Relaxed crystal structures

LuBi2O4I (P4/mmm), relaxed in r2SCAN:
{"group": "P4/mmm", "cell": {"a": 3.885, "c": 9.675}, "sites": [["Lu", "1a", 0, 0, 0], ["Bi", "2h", 0.5, 0.5, 0.253], ["O", "4i", 0, 0.5, 0.1388], ["I", "1b", 0, 0, 0.5]]}

YSb2O4I (P4/mmm), relaxed in r2SCAN:
{"group": "P4/mmm", "cell": {"a": 3.823, "c": 9.519}, "sites": [["Y", "1a", 0, 0, 0], ["Sb", "2h", 0.5, 0.5, 0.2545], ["O", "4i", 0, 0.5, 0.1464], ["I", "1b", 0, 0, 0.5]]}

LaBi2O4Cl (R-3m), relaxed in r2SCAN:
{"group": "R-3m", "cell": {"a": 3.975, "c": 31.932}, "sites": [["La", "3a", 0, 0, 0], ["Bi", "6c", 0, 0, 0.2368], ["O", "6c", 0, 0, 0.3036], ["O", "6c", 0, 0, 0.0832], ["Cl", "3b", 0, 0, 0.5]]}

LuSb2O4Cl (R-3m), relaxed in r2SCAN:
{"group": "R-3m", "cell": {"a": 3.796, "c": 30.744}, "sites": [["Lu", "3a", 0, 0, 0], ["Sb", "6c", 0, 0, 0.2403], ["O", "6c", 0, 0, 0.0774], ["O", "6c", 0, 0, 0.306], ["Cl", "3b", 0, 0, 0.5]]}
